Relaxed structures from a DFT study of Te on As's site at the antiphase boundary on (110) in GaAs (F-43m); after sliding sideways from the ideal structure

They can include metastable forms, forms that only their symmetry keeps from distorting, and reference structures, such as a clean host or a free molecule. Many lattices were held, and may come from another functional. Learned potentials proposed many of the starting structures, and made any amorphous part.

A periodic cell with the fault and a point defect at one site (107 As, 108 Ga and 1 Te atoms, charge +1), relaxed in r2SCAN:
216
Lattice="0 11.3437 0 -12.0318 0 0 0 0 36.1827" pbc="T T T"
As -8.02 4.411 0.947
As -4.009 4.411 0.947
As 0.001 4.412 0.947
As -8.02 10.082 0.947
As -4.009 10.083 0.947
As 0.001 10.083 0.946
Ga -10.026 2.996 0.957
Ga -6.015 2.996 0.958
Ga -2.004 2.996 0.958
Ga -10.026 8.668 0.958
Ga -6.015 8.667 0.958
Ga -2.004 8.668 0.958
Ga -8.021 0.159 2.939
Ga -4.009 0.159 2.94
Ga 0.001 0.159 2.939
Ga -8.02 5.831 2.94
Ga -4.009 5.83 2.94
Ga 0.001 5.831 2.94
As -10.026 1.574 2.967
As -6.015 1.574 2.97
As -2.004 1.574 2.97
As -10.026 7.246 2.97
As -6.015 7.245 2.97
As -2.005 7.246 2.969
As -8.021 4.425 4.943
As -4.01 4.424 4.942
As 0.001 4.425 4.943
As -8.02 10.096 4.941
As -4.01 10.097 4.942
As 0 10.096 4.94
Ga -10.026 3.017 4.959
Ga -6.016 3.016 4.964
Ga -2.004 3.016 4.963
Ga -10.026 8.688 4.963
Ga -6.015 8.688 4.963
Ga -2.005 8.688 4.963
As -10.027 1.492 6.924
As -6.016 1.492 6.931
As -2.005 1.492 6.931
As -10.026 7.167 6.933
As -6.015 7.165 6.931
As -2.006 7.166 6.931
Ga -8.022 0.039 7.031
Ga -4.01 0.039 7.033
Ga 0 0.038 7.03
Ga -8.021 5.714 7.032
Ga -4.01 5.711 7.032
Ga 0 5.714 7.032
Ga -8.02 4.211 8.921
Ga -4.011 4.207 8.92
Ga -0.002 4.211 8.92
Ga -8.021 9.88 8.92
Ga -4.011 9.88 8.921
Ga -0.001 9.88 8.92
As -10.027 2.757 9.019
As -6.017 2.755 9.03
As -2.005 2.755 9.03
As -10.027 8.426 9.035
As -6.016 8.425 9.032
As -2.006 8.425 9.033
Ga -10.028 1.229 10.964
Ga -6.017 1.235 10.988
Ga -2.007 1.236 10.988
As -8.022 5.496 11.024
As -4.012 5.49 11.021
As -0.002 5.496 11.024
Ga -10.028 6.905 10.995
Ga -6.012 6.903 10.989
Ga -2.012 6.903 10.99
As -8.022 11.167 11.022
As -4.012 11.173 11.019
As -0.003 11.167 11.022
As -10.028 2.689 12.962
As -6.011 2.676 12.998
As -2.014 2.677 12.997
Ga -8.007 4.092 13.018
Ga -4.013 4.104 13.027
Ga -0.017 4.093 13.019
As -10.029 8.346 13.002
As -6.004 8.349 12.99
As -2.021 8.349 12.99
Ga -8.012 9.749 13.008
Ga -0.013 9.749 13.008
Ga -4.013 9.781 13.019
Ga -10.027 1.131 14.834
Ga -6.01 1.268 15.004
Ga -2.015 1.268 15.004
As -8.011 5.543 15.005
As -4.012 5.516 15.035
As -0.014 5.543 15.006
Ga -10.028 6.949 15.023
Ga -6 6.957 15.01
Ga -2.025 6.958 15.011
As -7.993 11.155 15.023
As -4.012 11.185 15.035
As -0.031 11.156 15.023
Te -10.026 2.674 17.042
As -5.991 2.662 17.042
As -2.033 2.662 17.042
Ga -4.012 4.111 17.042
Ga -7.844 4.234 17.042
Ga -0.179 4.231 17.041
As -10.028 8.348 17.043
As -6.013 8.352 17.042
As -2.012 8.353 17.043
Ga -8.024 9.759 17.042
Ga -4.012 9.78 17.042
Ga -0.001 9.76 17.042
As -4.012 5.516 19.049
As -4.012 11.186 19.049
Ga -6.009 1.269 19.08
Ga -2.015 1.269 19.08
As -8.009 5.543 19.078
As -0.014 5.542 19.078
Ga -10.028 6.948 19.061
Ga -5.999 6.957 19.073
Ga -2.024 6.957 19.074
As -7.993 11.156 19.061
As -0.031 11.156 19.062
Ga -10.028 1.131 19.251
As -10.027 2.688 21.123
As -6.01 2.676 21.087
As -2.013 2.676 21.087
Ga -8.007 4.092 21.065
Ga -4.011 4.104 21.057
Ga -0.017 4.092 21.065
As -10.028 8.345 21.083
As -6.003 8.349 21.094
As -2.02 8.348 21.094
Ga -8.011 9.748 21.076
Ga -0.012 9.748 21.076
Ga -4.011 9.781 21.065
Ga -10.026 1.228 23.121
Ga -6.016 1.235 23.095
Ga -2.006 1.235 23.096
As -8.021 5.495 23.059
As -4.011 5.489 23.063
As -0.001 5.496 23.06
Ga -10.027 6.904 23.089
Ga -6.011 6.902 23.094
Ga -2.011 6.902 23.095
As -8.02 11.166 23.062
As -4.011 11.173 23.065
As -0.001 11.166 23.062
As -10.026 8.426 25.048
As -10.026 2.757 25.065
As -6.017 2.754 25.054
As -2.004 2.755 25.053
As -6.016 8.425 25.051
As -2.006 8.425 25.051
Ga -8.019 4.211 25.163
Ga -4.011 4.206 25.164
Ga -0.001 4.21 25.163
Ga -8.02 9.88 25.164
Ga -4.011 9.88 25.163
Ga 0 9.879 25.163
Ga -8.021 0.039 27.053
Ga -4.01 0.039 27.051
Ga 0 0.038 27.052
Ga -8.021 5.714 27.051
Ga -4.01 5.712 27.051
Ga 0 5.714 27.051
As -10.026 1.492 27.16
As -6.016 1.492 27.153
As -2.004 1.492 27.153
As -10.026 7.167 27.151
As -6.015 7.166 27.153
As -2.006 7.166 27.153
Ga -10.026 3.018 29.125
Ga -6.016 3.016 29.121
Ga -2.004 3.016 29.121
As -8.02 4.426 29.141
As -4.01 4.424 29.141
As 0 4.426 29.141
Ga -10.026 8.688 29.121
Ga -6.015 8.688 29.122
Ga -2.005 8.688 29.122
As -8.02 10.096 29.143
As -4.01 10.097 29.142
As 0 10.096 29.143
Ga -8.021 0.159 31.144
Ga -4.01 0.159 31.144
Ga 0.001 0.159 31.144
As -10.026 1.574 31.117
As -6.015 1.574 31.115
As -2.005 1.574 31.114
Ga -8.021 5.83 31.143
Ga -4.01 5.83 31.144
Ga 0 5.831 31.143
As -10.026 7.246 31.114
As -6.015 7.245 31.115
As -2.005 7.246 31.115
Ga -10.025 2.997 33.127
Ga -6.015 2.995 33.127
Ga -2.004 2.996 33.126
As -8.02 4.411 33.137
As -4.01 4.41 33.137
As 0.001 4.412 33.137
Ga -10.025 8.668 33.126
Ga -6.015 8.667 33.127
Ga -2.004 8.668 33.126
As -8.02 10.082 33.137
As -4.01 10.083 33.137
As 0.001 10.083 33.137
Ga -8.02 0.16 35.133
Ga -4.009 0.16 35.133
Ga 0.001 0.16 35.133
As -10.025 1.576 35.133
As -6.015 1.576 35.134
As -2.004 1.576 35.133
Ga -8.02 5.832 35.133
Ga -4.009 5.831 35.133
Ga 0.001 5.832 35.133
As -10.025 7.248 35.133
As -6.014 7.247 35.134
As -2.005 7.248 35.133
